Relaxed point defects in BN (F-43m)

Each is one defect in a periodic cell, named by the atoms that it adds and removes. Nearby atoms may have rearranged, and its site needn't be the most stable one. Unless it was free, the lattice is the bulk crystal's, which may come from another functional.

C in place of one N atom (B64CN63, charge +2, atomic moments summing to 2.4 μB), loosely relaxed in r2SCAN+rVV10:
128
Lattice="-7.2137 0 7.2137 0 7.2137 7.2137 -7.2137 7.2137 0" pbc="T T T"
B -0.032 1.852 1.837
B -1.811 3.617 1.807
B -3.597 5.397 1.806
B -5.377 7.163 1.837
N -2.702 2.702 2.705
N -4.51 4.507 2.705
N -6.319 6.304 2.706
N -8.111 8.107 2.702
B -1.811 1.813 3.612
B -3.606 3.605 3.604
B -0.007 3.616 3.612
B -5.402 5.398 3.612
B -7.212 7.212 3.612
B -3.597 7.201 3.612
B -5.41 9.016 3.611
N -4.507 2.705 4.508
N -6.313 4.508 4.508
N -2.705 4.507 4.506
N -8.116 6.31 4.509
N -4.509 6.311 4.505
N -9.917 8.112 4.508
N -6.311 8.114 4.507
N -8.113 9.917 4.506
B -3.602 1.813 5.404
B -9.016 3.605 5.411
B -5.402 3.615 5.402
B -1.804 3.605 5.407
B -10.82 5.409 5.411
B -7.212 5.413 5.41
B -3.604 5.41 5.407
B -0.007 5.399 5.403
B -9.014 7.213 5.411
B -5.41 7.215 5.41
B -1.807 7.201 5.404
B -7.212 9.013 5.41
B -3.608 9.015 5.411
B -5.411 10.816 5.41
N -6.314 2.717 6.306
N -8.116 4.51 6.312
N -4.506 4.51 6.309
N -9.917 6.311 6.313
N -6.309 6.312 6.312
N -2.704 6.31 6.311
N -11.718 8.11 6.311
N -8.115 8.115 6.312
N -4.508 8.113 6.312
N -9.919 9.918 6.31
N -6.313 9.917 6.312
N -8.116 11.717 6.309
B -5.381 1.85 7.204
B -7.21 3.618 7.212
B -3.597 3.618 7.206
B -9.015 5.411 7.213
B -5.408 5.416 7.212
B -1.811 5.396 7.206
B -10.815 7.214 7.214
B -7.212 7.214 7.211
B -3.61 7.213 7.213
B -9.013 9.015 7.213
B -5.411 9.014 7.211
B -1.808 9.013 7.214
B -7.214 10.812 7.213
B -3.607 10.817 7.213
B -5.411 12.61 7.212
B -7.241 14.378 7.203
N -8.115 2.709 8.111
N -9.917 4.507 8.118
N -6.309 4.511 8.116
N -11.721 6.305 8.112
N -8.115 6.312 8.116
N -4.507 6.312 8.116
C -13.525 8.114 8.081
N -9.919 8.114 8.116
N -6.311 8.114 8.116
N -2.705 8.113 8.116
N -11.707 9.935 8.117
N -8.115 9.916 8.116
N -4.508 9.916 8.116
N -9.918 11.721 8.118
N -6.312 11.717 8.116
N -8.128 13.506 8.117
B -5.405 3.62 9.015
B -7.211 5.416 9.014
B -3.607 5.411 9.016
B -9.011 7.215 9.014
B -5.411 7.214 9.016
B -1.811 7.21 9.013
B -10.811 9.018 9.013
B -7.212 9.014 9.015
B -3.611 9.014 9.014
B -9.015 10.816 9.016
B -5.411 10.812 9.015
B -7.216 12.607 9.015
N -8.113 4.508 9.919
N -9.921 6.312 9.918
N -6.311 6.312 9.92
N -11.724 8.121 9.915
N -8.114 8.113 9.92
N -4.508 8.114 9.92
N -13.517 9.924 9.92
N -9.917 9.917 9.921
N -6.311 9.916 9.921
N -11.72 11.725 9.922
N -8.117 11.716 9.922
N -9.919 13.525 9.92
B -9.017 5.41 10.818
B -5.411 5.412 10.82
B -7.211 7.214 10.817
B -3.61 7.212 10.819
B -9.012 9.016 10.818
B -5.411 9.013 10.817
B -10.819 10.819 10.819
B -7.212 10.815 10.819
B -9.017 12.622 10.819
N -8.115 6.309 11.722
N -9.918 8.116 11.722
N -6.311 8.114 11.726
N -11.72 9.918 11.723
N -8.116 9.918 11.725
N -13.524 11.72 11.722
N -9.918 11.721 11.724
N -11.72 13.523 11.725
B -5.412 7.213 12.621
B -7.209 9.015 12.62
N -8.118 8.118 13.524
N -9.918 9.916 13.527
N -11.72 11.717 13.526
N -13.522 13.512 13.52

C in place of one N atom (B140CN139, charge -1), relaxed in r2SCAN+rVV10:
280
Lattice="0 -10.8206 -7.2137 10.8206 7.2137 0 7.2137 0 10.8206" pbc="T T T"
B 0.008 -10.813 -7.206
C 0.901 -9.918 -6.312
N 2.721 -8.1 -6.311
N 9.903 -4.525 -6.312
B 3.6 -9.018 -5.41
B 1.804 -7.221 -5.411
B 5.41 -7.215 -5.407
B 7.216 -5.411 -5.408
B 9.025 -3.607 -5.41
B 10.828 -1.811 -5.419
N 2.72 -9.918 -4.492
N 0.902 -8.099 -4.494
N 4.512 -8.113 -4.505
N 2.709 -6.309 -4.507
N 6.313 -6.313 -4.505
N 4.512 -4.508 -4.509
N 8.114 -4.512 -4.505
N 6.315 -2.706 -4.51
N 9.904 -2.705 -4.493
B 1.803 -9.017 -3.614
B 3.608 -7.213 -3.606
B 7.213 -7.215 -3.604
B 1.806 -5.41 -3.608
B 5.412 -5.41 -3.606
B 9.017 -5.412 -3.604
B 3.61 -3.607 -3.608
B 7.216 -3.609 -3.607
B 10.819 -3.607 -3.614
B 5.415 -1.805 -3.609
B 9.018 -1.809 -3.608
B 10.826 0.002 -3.608
N 2.707 -8.111 -2.702
N 6.312 -8.115 -2.701
N 4.511 -6.31 -2.703
N 8.114 -6.315 -2.701
N 2.708 -4.508 -2.707
N 6.313 -4.509 -2.704
N 9.916 -4.512 -2.7
N 4.513 -2.707 -2.708
N 8.112 -2.707 -2.7
N 11.721 -2.705 -2.703
N 6.315 -0.903 -2.707
N 9.919 -0.9 -2.703
N 8.116 0.902 -2.707
N 11.725 0.909 -2.701
B 3.606 -9.014 -1.804
B 5.41 -7.212 -1.802
B 3.608 -5.408 -1.804
B 7.214 -5.411 -1.802
B 10.817 -5.412 -1.802
B 1.806 -3.605 -1.804
B 5.412 -3.607 -1.804
B 9.017 -3.609 -1.804
B 12.621 -3.606 -1.807
B 3.609 -1.804 -1.805
B 7.215 -1.806 -1.805
B 10.821 -1.804 -1.808
B 5.412 -0.004 -1.805
B 9.019 -0.001 -1.806
B 12.625 0.002 -1.805
B 7.215 1.801 -1.804
B 10.823 1.806 -1.804
N 4.507 -8.112 -0.901
N 8.114 -8.117 -0.899
N 2.705 -6.308 -0.901
N 6.311 -6.31 -0.901
N 9.917 -6.314 -0.898
N 4.51 -4.507 -0.903
N 8.115 -4.509 -0.9
N 11.72 -4.51 -0.9
N 2.709 -2.707 -0.905
N 6.314 -2.706 -0.902
N 9.919 -2.706 -0.901
N 13.524 -2.704 -0.902
N 0.902 -0.917 -0.918
N 4.513 -0.905 -0.905
N 8.116 -0.902 -0.902
N 11.722 -0.9 -0.902
N 6.313 0.9 -0.903
N 9.919 0.904 -0.902
N 8.115 2.704 -0.902
N 11.723 2.708 -0.902
N 9.918 4.505 -0.903
B 5.409 -9.014 0.002
B 3.606 -7.21 -0.001
B 7.212 -7.214 0.002
B 5.41 -5.409 0
B 9.015 -5.412 0.001
B 12.622 -5.411 0.001
B 3.607 -3.604 -0.002
B 7.213 -3.607 -0.001
B 10.819 -3.608 0
B 14.425 -3.605 -0.001
B 1.803 -1.796 0
B 5.41 -1.804 -0.003
B 9.018 -1.804 -0.002
B 12.623 -1.802 -0.002
B 3.6 -0.001 0
B 7.214 -0.001 -0.001
B 10.821 0.001 -0.002
B 5.407 1.801 0.001
B 9.018 1.804 0
B 12.624 1.807 -0.001
B 7.213 3.605 0.002
B 10.821 3.612 0.001
B 9.017 5.409 0.005
N 6.308 -8.112 0.9
N 4.505 -6.307 0.9
N 8.113 -6.307 0.898
N 11.722 -6.314 0.903
N 2.704 -4.505 0.9
N 6.312 -4.506 0.901
N 9.918 -4.509 0.902
N 13.524 -4.509 0.901
N 4.513 -2.708 0.899
N 8.116 -2.705 0.902
N 11.722 -2.705 0.902
N 15.322 -2.702 0.896
N 2.72 -0.916 0.901
N 6.312 -0.902 0.9
N 9.919 -0.901 0.901
N 13.523 -0.899 0.9
N 4.51 0.901 0.902
N 8.115 0.902 0.902
N 11.721 0.904 0.901
N 6.312 2.703 0.903
N 9.918 2.705 0.903
N 8.11 4.502 0.905
N 11.721 4.508 0.902
B 7.214 -9.017 1.811
B 5.409 -7.211 1.803
B 9.012 -7.215 1.804
B 3.605 -5.406 1.802
B 7.211 -5.411 1.803
B 10.819 -5.413 1.806
B 5.409 -3.605 1.801
B 9.016 -3.609 1.804
B 12.625 -3.607 1.804
B 16.23 -3.601 1.803
B 3.606 -1.803 1.798
B 7.212 -1.803 1.802
B 10.821 -1.804 1.803
B 14.427 -1.8 1.802
B 1.795 0.008 1.796
B 5.406 0 1.803
B 9.017 0 1.803
B 12.623 0.002 1.802
B 7.212 1.802 1.805
B 10.819 1.805 1.803
B 9.016 3.607 1.806
B 12.621 3.613 1.803
B 10.82 5.418 1.804
N 6.296 -9.918 2.689
N 8.115 -8.1 2.69
N 6.309 -6.307 2.702
N 9.92 -6.31 2.705
N 4.506 -4.505 2.704
N 8.114 -4.508 2.705
N 11.724 -4.509 2.705
N 15.326 -4.51 2.704
N 6.311 -2.704 2.704
N 9.919 -2.705 2.705
N 13.526 -2.704 2.704
N 4.511 -0.902 2.706
N 8.115 -0.902 2.705
N 11.722 -0.901 2.704
N 15.325 -0.897 2.701
N 6.311 0.902 2.707
N 9.918 0.901 2.706
N 13.522 0.906 2.703
N 8.113 2.703 2.708
N 11.719 2.706 2.706
N 9.915 4.504 2.709
N 13.524 4.508 2.706
N 11.721 6.297 2.722
B 9.01 -9.025 3.614
B 7.213 -7.22 3.606
B 10.822 -7.214 3.612
B 5.409 -5.409 3.603
B 9.017 -5.415 3.607
B 12.627 -5.411 3.609
B 7.213 -3.606 3.606
B 10.821 -3.609 3.607
B 14.433 -3.606 3.608
B 5.407 -1.801 3.606
B 9.017 -1.804 3.607
B 12.626 -1.803 3.605
B 16.238 -1.802 3.606
B 3.606 0.006 3.608
B 7.212 0 3.608
B 10.821 0 3.607
B 14.428 0.003 3.603
B 5.409 1.805 3.609
B 9.016 1.803 3.609
B 12.622 1.807 3.606
B 10.817 3.607 3.609
B 14.423 3.61 3.605
B 12.617 5.411 3.608
N 8.116 -6.31 4.508
N 11.729 -6.307 4.511
N 6.311 -4.507 4.507
N 9.92 -4.509 4.509
N 13.528 -4.509 4.509
N 4.507 -2.704 4.508
N 8.115 -2.705 4.509
N 11.724 -2.706 4.507
N 15.329 -2.705 4.507
N 6.312 -0.901 4.51
N 9.92 -0.903 4.508
N 13.527 -0.901 4.505
N 17.117 -0.886 4.507
N 4.513 0.904 4.516
N 8.114 0.9 4.51
N 11.722 0.902 4.509
N 15.324 0.909 4.505
N 9.917 2.702 4.512
N 13.523 2.707 4.51
N 11.718 4.503 4.516
N 13.525 6.312 4.513
B 7.215 -5.413 5.407
B 10.823 -5.411 5.411
B 5.41 -3.606 5.408
B 9.019 -3.608 5.409
B 12.628 -3.607 5.41
B 7.214 -1.803 5.411
B 10.823 -1.804 5.409
B 14.434 -1.804 5.407
B 5.41 0.002 5.413
B 9.017 -0.001 5.412
B 12.627 -0.001 5.408
B 16.231 0.002 5.403
B 7.213 1.803 5.414
B 10.82 1.802 5.413
B 14.427 1.805 5.407
B 9.016 3.605 5.415
B 12.621 3.607 5.411
B 14.425 5.412 5.41
N 8.117 -4.509 6.31
N 6.312 -2.706 6.311
N 9.922 -2.707 6.309
N 8.116 -0.903 6.312
N 11.726 -0.903 6.309
N 15.328 -0.901 6.311
N 6.312 0.902 6.314
N 9.919 0.899 6.313
N 13.528 0.903 6.31
N 17.132 0.906 6.311
N 11.723 2.703 6.314
N 15.328 2.707 6.311
N 13.524 4.508 6.313
N 15.328 6.312 6.313
B 7.216 -3.608 7.212
B 9.02 -1.804 7.214
B 7.215 0.001 7.219
B 10.823 -0.004 7.214
B 14.431 -0.002 7.21
B 9.017 1.801 7.22
B 12.625 1.8 7.213
B 16.233 1.803 7.211
B 10.818 3.603 7.217
B 14.428 3.608 7.214
B 16.232 5.412 7.215
N 8.118 -2.711 8.108
N 6.311 -0.903 8.112
N 9.923 -0.905 8.111
N 8.115 0.901 8.115
N 11.729 0.898 8.11
N 9.92 2.704 8.114
N 13.527 2.704 8.114
N 17.133 2.706 8.114
N 15.329 4.509 8.116
B 7.219 -1.804 9.016
B 9.018 -0.001 9.024
B 10.822 1.796 9.017
B 12.624 3.604 9.019
B 16.233 3.608 9.018
B 14.429 5.411 9.019
N 9.935 0.9 9.904
N 11.727 2.704 9.918
N 13.526 4.507 9.919

C in place of one N atom (B140CN139, atomic moments summing to 0.8 μB), loosely relaxed in r2SCAN+rVV10:
280
Lattice="0 -10.8206 -7.2137 10.8206 7.2137 0 7.2137 0 10.8206" pbc="T T T"
C 0.942 -9.881 -6.27
N 2.715 -8.106 -6.308
N 9.923 -4.504 -6.309
B 3.603 -9.019 -5.412
B 1.801 -7.218 -5.413
B 5.41 -7.213 -5.413
B 7.213 -5.409 -5.412
B 9.014 -3.601 -5.407
B 10.793 -1.803 -5.411
N 2.718 -9.918 -4.497
N 0.904 -8.105 -4.498
N 4.511 -8.115 -4.509
N 2.706 -6.311 -4.509
N 6.312 -6.311 -4.511
N 4.509 -4.508 -4.511
N 8.114 -4.509 -4.51
N 6.311 -2.705 -4.51
N 9.902 -2.703 -4.496
B 1.803 -9.018 -3.611
B 3.606 -7.214 -3.609
B 7.214 -7.213 -3.609
B 1.803 -5.41 -3.608
B 5.41 -5.411 -3.609
B 9.017 -5.41 -3.608
B 3.608 -3.607 -3.609
B 7.212 -3.606 -3.608
B 10.82 -3.608 -3.609
B 9.012 -1.805 -3.604
B 10.817 0.002 -3.606
N 2.706 -8.115 -2.705
N 6.313 -8.115 -2.708
N 4.509 -6.312 -2.707
N 8.116 -6.312 -2.707
N 2.706 -4.508 -2.707
N 6.311 -4.509 -2.707
N 9.918 -4.509 -2.705
N 4.509 -2.706 -2.707
N 8.111 -2.704 -2.703
N 11.722 -2.705 -2.707
N 6.311 -0.902 -2.707
N 9.917 -0.9 -2.704
N 8.114 0.903 -2.706
N 11.722 0.904 -2.704
B 3.607 -9.018 -1.805
B 5.411 -7.214 -1.806
B 3.607 -5.411 -1.805
B 7.214 -5.41 -1.806
B 10.82 -5.411 -1.805
B 1.805 -3.608 -1.804
B 5.411 -3.607 -1.805
B 9.016 -3.607 -1.805
B 12.624 -3.608 -1.806
B 3.609 -1.804 -1.805
B 7.212 -1.804 -1.804
B 10.82 -1.803 -1.806
B 5.411 -0.001 -1.806
B 9.016 0 -1.804
B 12.624 0 -1.805
B 7.212 1.803 -1.806
B 10.82 1.804 -1.804
N 4.509 -8.115 -0.904
N 8.116 -8.115 -0.906
N 2.706 -6.312 -0.904
N 6.312 -6.312 -0.905
N 9.919 -6.311 -0.905
N 4.509 -4.509 -0.904
N 8.116 -4.508 -0.904
N 11.723 -4.508 -0.904
N 2.706 -2.707 -0.905
N 6.311 -2.706 -0.903
N 9.919 -2.705 -0.904
N 13.526 -2.705 -0.903
N 0.906 -0.899 -0.902
N 4.51 -0.903 -0.905
N 8.115 -0.901 -0.903
N 11.722 -0.902 -0.903
N 6.311 0.902 -0.904
N 9.919 0.903 -0.902
N 8.115 2.707 -0.903
N 11.723 2.706 -0.902
N 9.92 4.511 -0.902
B 5.411 -9.016 -0.004
B 3.607 -7.213 -0.002
B 7.214 -7.212 -0.004
B 5.411 -5.411 -0.002
B 9.017 -5.409 -0.004
B 12.623 -5.411 -0.003
B 3.609 -3.609 -0.001
B 7.214 -3.607 -0.002
B 10.82 -3.607 -0.002
B 14.426 -3.608 -0.003
B 1.811 -1.806 0.004
B 5.411 -1.805 -0.002
B 9.017 -1.804 -0.002
B 12.624 -1.803 -0.002
B 3.606 -0.002 -0.001
B 7.213 0 -0.002
B 10.82 0 -0.002
B 5.409 1.803 -0.002
B 9.017 1.804 -0.001
B 12.625 1.803 -0.001
B 7.212 3.606 -0.003
B 10.823 3.607 0.001
B 9.01 5.404 -0.007
N 6.311 -8.115 0.897
N 4.509 -6.312 0.899
N 8.116 -6.308 0.895
N 11.723 -6.311 0.899
N 2.706 -4.509 0.9
N 6.313 -4.51 0.899
N 9.919 -4.508 0.899
N 13.526 -4.508 0.9
N 4.514 -2.711 0.9
N 8.116 -2.705 0.9
N 11.722 -2.705 0.9
N 15.329 -2.704 0.899
N 2.722 -0.92 0.901
N 6.312 -0.902 0.9
N 9.919 -0.902 0.9
N 13.525 -0.901 0.899
N 4.507 0.901 0.9
N 8.115 0.902 0.9
N 11.722 0.902 0.9
N 6.312 2.706 0.9
N 9.919 2.706 0.9
N 8.116 4.51 0.9
N 11.724 4.508 0.901
B 7.218 -9.011 1.797
B 5.41 -7.212 1.801
B 9.016 -7.209 1.795
B 3.607 -5.41 1.802
B 7.214 -5.41 1.8
B 10.82 -5.41 1.801
B 5.413 -3.609 1.801
B 9.017 -3.607 1.801
B 12.624 -3.606 1.801
B 16.223 -3.61 1.793
B 3.613 -1.81 1.8
B 7.214 -1.804 1.801
B 10.82 -1.803 1.801
B 14.426 -1.801 1.802
B 1.806 -0.025 1.804
B 5.409 -0.001 1.801
B 9.017 0 1.802
B 12.624 0.001 1.801
B 7.214 1.803 1.801
B 10.821 1.803 1.802
B 9.018 3.607 1.802
B 12.626 3.606 1.804
B 10.827 5.409 1.807
N 6.313 -9.914 2.704
N 8.117 -8.103 2.686
N 6.311 -6.311 2.701
N 9.92 -6.311 2.701
N 4.509 -4.509 2.703
N 8.116 -4.509 2.703
N 11.723 -4.508 2.703
N 15.331 -4.507 2.704
N 6.313 -2.706 2.703
N 9.919 -2.705 2.703
N 13.526 -2.704 2.703
N 4.511 -0.905 2.705
N 8.116 -0.902 2.703
N 11.722 -0.901 2.703
N 15.327 -0.901 2.702
N 6.312 0.901 2.703
N 9.919 0.902 2.703
N 13.525 0.902 2.703
N 8.115 2.706 2.703
N 11.722 2.705 2.703
N 9.918 4.508 2.704
N 13.528 4.505 2.705
N 11.725 6.296 2.718
B 9.015 -9.02 3.571
B 7.212 -7.216 3.605
B 10.822 -7.212 3.601
B 5.41 -5.41 3.604
B 9.017 -5.412 3.605
B 12.625 -5.409 3.604
B 7.214 -3.608 3.605
B 10.82 -3.607 3.605
B 14.426 -3.604 3.606
B 5.412 -1.805 3.605
B 9.017 -1.804 3.605
B 12.623 -1.802 3.605
B 16.227 -1.796 3.611
B 3.61 -0.003 3.608
B 7.214 0 3.605
B 10.821 0 3.605
B 14.425 0.002 3.605
B 5.411 1.803 3.605
B 9.017 1.803 3.605
B 12.624 1.804 3.605
B 10.821 3.606 3.606
B 14.428 3.606 3.605
B 12.622 5.405 3.609
N 8.115 -6.314 4.507
N 11.724 -6.31 4.506
N 6.312 -4.509 4.507
N 9.919 -4.509 4.506
N 13.526 -4.507 4.506
N 4.509 -2.706 4.507
N 8.116 -2.705 4.506
N 11.722 -2.705 4.506
N 15.328 -2.703 4.507
N 6.313 -0.902 4.507
N 9.919 -0.902 4.506
N 13.525 -0.901 4.506
N 17.114 -0.886 4.508
N 4.512 0.901 4.509
N 8.116 0.902 4.506
N 11.722 0.902 4.506
N 15.324 0.907 4.506
N 9.918 2.705 4.506
N 13.525 2.706 4.507
N 11.723 4.505 4.51
N 13.528 6.31 4.509
B 7.213 -5.412 5.408
B 10.82 -5.411 5.408
B 5.41 -3.608 5.408
B 9.017 -3.608 5.408
B 12.624 -3.606 5.409
B 7.215 -1.804 5.407
B 10.821 -1.803 5.408
B 14.426 -1.801 5.41
B 5.413 -0.001 5.409
B 9.018 0 5.407
B 12.624 0.001 5.408
B 16.224 0.005 5.406
B 7.215 1.804 5.407
B 10.821 1.803 5.408
B 14.425 1.805 5.407
B 9.017 3.607 5.408
B 12.622 3.605 5.409
B 14.428 5.409 5.408
N 8.115 -4.509 6.311
N 6.312 -2.705 6.311
N 9.919 -2.706 6.309
N 8.116 -0.902 6.309
N 11.723 -0.902 6.309
N 15.325 -0.899 6.312
N 6.313 0.902 6.31
N 9.92 0.901 6.308
N 13.525 0.902 6.309
N 17.13 0.904 6.312
N 11.723 2.704 6.31
N 15.328 2.706 6.311
N 13.526 4.508 6.311
N 15.33 6.312 6.311
B 7.213 -3.609 7.211
B 9.019 -1.803 7.21
B 12.624 -1.804 7.212
B 7.216 0.002 7.21
B 10.822 0 7.21
B 14.426 0 7.212
B 9.019 1.805 7.209
B 12.625 1.803 7.21
B 16.229 1.804 7.212
B 10.82 3.607 7.21
B 14.426 3.606 7.211
B 16.23 5.409 7.209
N 8.116 -2.705 8.114
N 6.313 -0.901 8.114
N 9.92 -0.903 8.111
N 8.117 0.903 8.11
N 11.726 0.902 8.109
N 9.921 2.707 8.109
N 13.526 2.706 8.113
N 17.132 2.707 8.115
N 15.33 4.51 8.115
B 7.21 -1.81 9.008
B 9.023 0.004 9.01
B 10.825 1.802 9.009
B 12.624 3.607 9.014
B 16.229 3.605 9.014
B 14.425 5.409 9.013
N 9.932 0.903 9.9
N 11.724 2.707 9.915
N 13.527 4.51 9.917
B 17.996 7.179 10.774

C in place of one N atom (B140CN139, charge +1, atomic moments summing to 1.6 μB), loosely relaxed in r2SCAN+rVV10:
280
Lattice="0 -10.8206 -7.2137 10.8206 7.2137 0 7.2137 0 10.8206" pbc="T T T"
C 0.886 -9.96 -6.273
N 2.702 -8.117 -6.307
N 9.916 -4.515 -6.309
B 3.607 -9.024 -5.406
B 1.798 -7.207 -5.407
B 5.411 -7.215 -5.41
B 7.213 -5.41 -5.411
B 9.016 -3.605 -5.413
B 10.808 -1.762 -5.407
N 2.724 -9.922 -4.492
N 0.904 -8.102 -4.5
N 4.511 -8.115 -4.509
N 2.707 -6.311 -4.51
N 6.313 -6.312 -4.51
N 4.51 -4.508 -4.509
N 8.116 -4.509 -4.51
N 6.313 -2.705 -4.51
N 9.917 -2.708 -4.508
B 1.804 -9.02 -3.609
B 3.606 -7.215 -3.607
B 7.215 -7.214 -3.608
B 1.802 -5.409 -3.607
B 5.41 -5.41 -3.608
B 9.018 -5.411 -3.608
B 3.606 -3.606 -3.608
B 7.213 -3.607 -3.609
B 10.824 -3.609 -3.61
B 5.409 -1.803 -3.608
B 9.011 -1.796 -3.605
B 10.816 0.009 -3.601
N 2.707 -8.115 -2.705
N 6.315 -8.115 -2.706
N 4.51 -6.312 -2.707
N 8.117 -6.312 -2.706
N 2.707 -4.509 -2.707
N 6.313 -4.509 -2.707
N 9.92 -4.509 -2.707
N 4.51 -2.705 -2.706
N 8.117 -2.705 -2.708
N 11.724 -2.706 -2.708
N 6.313 -0.902 -2.706
N 9.919 -0.9 -2.707
N 8.115 0.902 -2.706
N 11.724 0.905 -2.704
B 3.608 -9.017 -1.804
B 5.41 -7.214 -1.806
B 3.606 -5.411 -1.805
B 7.214 -5.411 -1.805
B 10.82 -5.411 -1.804
B 1.803 -3.608 -1.805
B 5.41 -3.607 -1.804
B 9.018 -3.607 -1.806
B 12.624 -3.609 -1.805
B 3.606 -1.805 -1.803
B 7.212 -1.802 -1.804
B 10.82 -1.804 -1.806
B 5.409 0 -1.803
B 9.014 0.002 -1.803
B 12.623 0 -1.804
B 7.211 1.804 -1.804
B 10.818 1.805 -1.802
N 4.51 -8.114 -0.903
N 8.117 -8.115 -0.903
N 2.706 -6.312 -0.903
N 6.313 -6.313 -0.904
N 9.92 -6.312 -0.902
N 4.51 -4.51 -0.904
N 8.117 -4.508 -0.905
N 11.722 -4.509 -0.903
N 2.708 -2.708 -0.904
N 6.314 -2.705 -0.905
N 9.92 -2.705 -0.905
N 13.525 -2.705 -0.904
N 0.904 -0.913 -0.914
N 4.511 -0.902 -0.903
N 8.116 -0.902 -0.904
N 11.722 -0.902 -0.904
N 6.312 0.902 -0.903
N 9.919 0.902 -0.903
N 8.115 2.705 -0.903
N 11.723 2.706 -0.903
N 9.919 4.508 -0.904
B 5.408 -9.017 -0.003
B 3.606 -7.214 -0.001
B 7.213 -7.214 -0.003
B 5.41 -5.411 -0.002
B 9.017 -5.408 -0.004
B 12.623 -5.409 -0.002
B 3.608 -3.609 -0.001
B 7.214 -3.607 -0.002
B 10.82 -3.606 -0.002
B 14.424 -3.607 -0.004
B 1.805 -1.805 0.001
B 5.411 -1.805 0
B 9.017 -1.804 -0.002
B 12.623 -1.803 -0.002
B 3.606 -0.006 0.006
B 7.213 0 0
B 10.82 0 -0.001
B 5.409 1.801 0.001
B 9.016 1.803 0
B 12.623 1.803 -0.001
B 7.211 3.605 -0.002
B 10.82 3.607 0
B 9.01 5.406 -0.007
N 6.312 -8.114 0.899
N 4.509 -6.312 0.9
N 8.116 -6.31 0.898
N 11.721 -6.313 0.902
N 2.707 -4.509 0.9
N 6.315 -4.51 0.899
N 9.919 -4.509 0.9
N 13.525 -4.509 0.901
N 4.516 -2.711 0.9
N 8.116 -2.705 0.899
N 11.722 -2.705 0.9
N 15.325 -2.705 0.896
N 2.725 -0.921 0.903
N 6.313 -0.902 0.9
N 9.919 -0.902 0.9
N 13.525 -0.901 0.9
N 4.509 0.9 0.902
N 8.116 0.902 0.9
N 11.722 0.902 0.9
N 6.311 2.704 0.9
N 9.919 2.705 0.9
N 8.115 4.507 0.901
N 11.724 4.508 0.901
B 7.208 -9.019 1.796
B 5.408 -7.213 1.802
B 9.02 -7.203 1.793
B 3.606 -5.411 1.802
B 7.213 -5.409 1.802
B 10.821 -5.405 1.8
B 5.413 -3.609 1.802
B 9.017 -3.605 1.802
B 12.622 -3.605 1.801
B 16.221 -3.608 1.793
B 3.614 -1.811 1.803
B 7.214 -1.804 1.802
B 10.82 -1.803 1.802
B 14.424 -1.802 1.801
B 1.821 -0.012 1.812
B 5.411 -0.002 1.805
B 9.017 0 1.802
B 12.622 0.001 1.802
B 7.214 1.803 1.803
B 10.82 1.803 1.802
B 9.017 3.606 1.803
B 12.625 3.605 1.804
B 10.823 5.409 1.804
N 6.302 -9.919 2.691
N 8.113 -8.111 2.702
N 6.312 -6.31 2.703
N 9.919 -6.312 2.705
N 4.51 -4.509 2.704
N 8.117 -4.508 2.704
N 11.723 -4.509 2.704
N 15.328 -4.509 2.703
N 6.314 -2.706 2.704
N 9.92 -2.705 2.704
N 13.526 -2.705 2.704
N 4.514 -0.905 2.706
N 8.117 -0.902 2.703
N 11.723 -0.902 2.704
N 15.327 -0.901 2.704
N 6.314 0.901 2.704
N 9.92 0.901 2.704
N 13.525 0.902 2.704
N 8.116 2.704 2.704
N 11.723 2.705 2.704
N 9.919 4.506 2.705
N 13.53 4.505 2.706
N 11.724 6.294 2.72
B 9.039 -8.97 3.564
B 7.207 -7.205 3.608
B 10.826 -7.204 3.599
B 5.408 -5.408 3.606
B 9.015 -5.406 3.607
B 12.624 -5.408 3.605
B 7.214 -3.605 3.606
B 10.819 -3.605 3.606
B 14.426 -3.605 3.605
B 5.412 -1.805 3.607
B 9.017 -1.803 3.605
B 12.623 -1.803 3.606
B 16.227 -1.801 3.605
B 3.614 -0.002 3.613
B 7.214 -0.001 3.606
B 10.82 0 3.606
B 14.424 0.002 3.605
B 5.412 1.802 3.608
B 9.017 1.802 3.606
B 12.623 1.803 3.606
B 10.821 3.605 3.608
B 14.427 3.605 3.606
B 12.626 5.403 3.611
N 8.115 -6.309 4.508
N 11.723 -6.313 4.509
N 6.312 -4.508 4.508
N 9.92 -4.508 4.508
N 13.527 -4.509 4.507
N 4.51 -2.706 4.509
N 8.117 -2.705 4.508
N 11.724 -2.705 4.508
N 15.331 -2.704 4.508
N 6.315 -0.902 4.509
N 9.92 -0.902 4.508
N 13.526 -0.901 4.508
N 17.122 -0.886 4.509
N 4.515 0.902 4.513
N 8.117 0.901 4.507
N 11.723 0.901 4.508
N 15.325 0.906 4.509
N 9.92 2.703 4.508
N 13.525 2.706 4.509
N 11.723 4.504 4.512
N 13.529 6.309 4.511
B 7.211 -5.407 5.41
B 10.82 -5.408 5.41
B 5.409 -3.606 5.409
B 9.017 -3.605 5.409
B 12.623 -3.607 5.409
B 7.214 -1.804 5.409
B 10.82 -1.803 5.408
B 14.425 -1.803 5.409
B 5.412 -0.001 5.411
B 9.017 -0.001 5.408
B 12.622 0 5.41
B 16.22 0.011 5.41
B 7.215 1.803 5.409
B 10.82 1.802 5.41
B 14.423 1.807 5.41
B 9.018 3.606 5.409
B 12.622 3.606 5.411
B 14.427 5.409 5.41
N 8.117 -4.508 6.311
N 6.312 -2.706 6.311
N 9.92 -2.705 6.311
N 8.117 -0.902 6.311
N 11.723 -0.902 6.312
N 15.329 -0.9 6.311
N 6.314 0.902 6.312
N 9.92 0.901 6.312
N 13.526 0.902 6.312
N 17.131 0.906 6.312
N 11.723 2.704 6.313
N 15.328 2.707 6.313
N 13.526 4.508 6.314
N 15.33 6.311 6.312
B 7.212 -3.608 7.21
B 9.016 -1.804 7.212
B 7.213 -0.001 7.211
B 10.819 -0.001 7.212
B 14.423 0.002 7.214
B 9.016 1.802 7.21
B 12.622 1.804 7.213
B 16.227 1.807 7.214
B 10.821 3.608 7.21
B 14.425 3.608 7.213
B 16.228 5.409 7.21
N 8.117 -2.708 8.112
N 6.312 -0.903 8.112
N 9.921 -0.902 8.114
N 8.116 0.902 8.114
N 11.722 0.9 8.116
N 9.919 2.705 8.116
N 13.525 2.705 8.116
N 17.133 2.707 8.115
N 15.329 4.509 8.115
B 7.21 -1.81 9.008
B 9.012 -0.004 9.012
B 10.825 1.81 9.01
B 12.624 3.609 9.014
B 16.227 3.606 9.015
B 14.423 5.41 9.014
N 9.915 0.895 9.922
N 11.72 2.704 9.919
N 13.525 4.508 9.918
B 7.201 -0.006 10.782
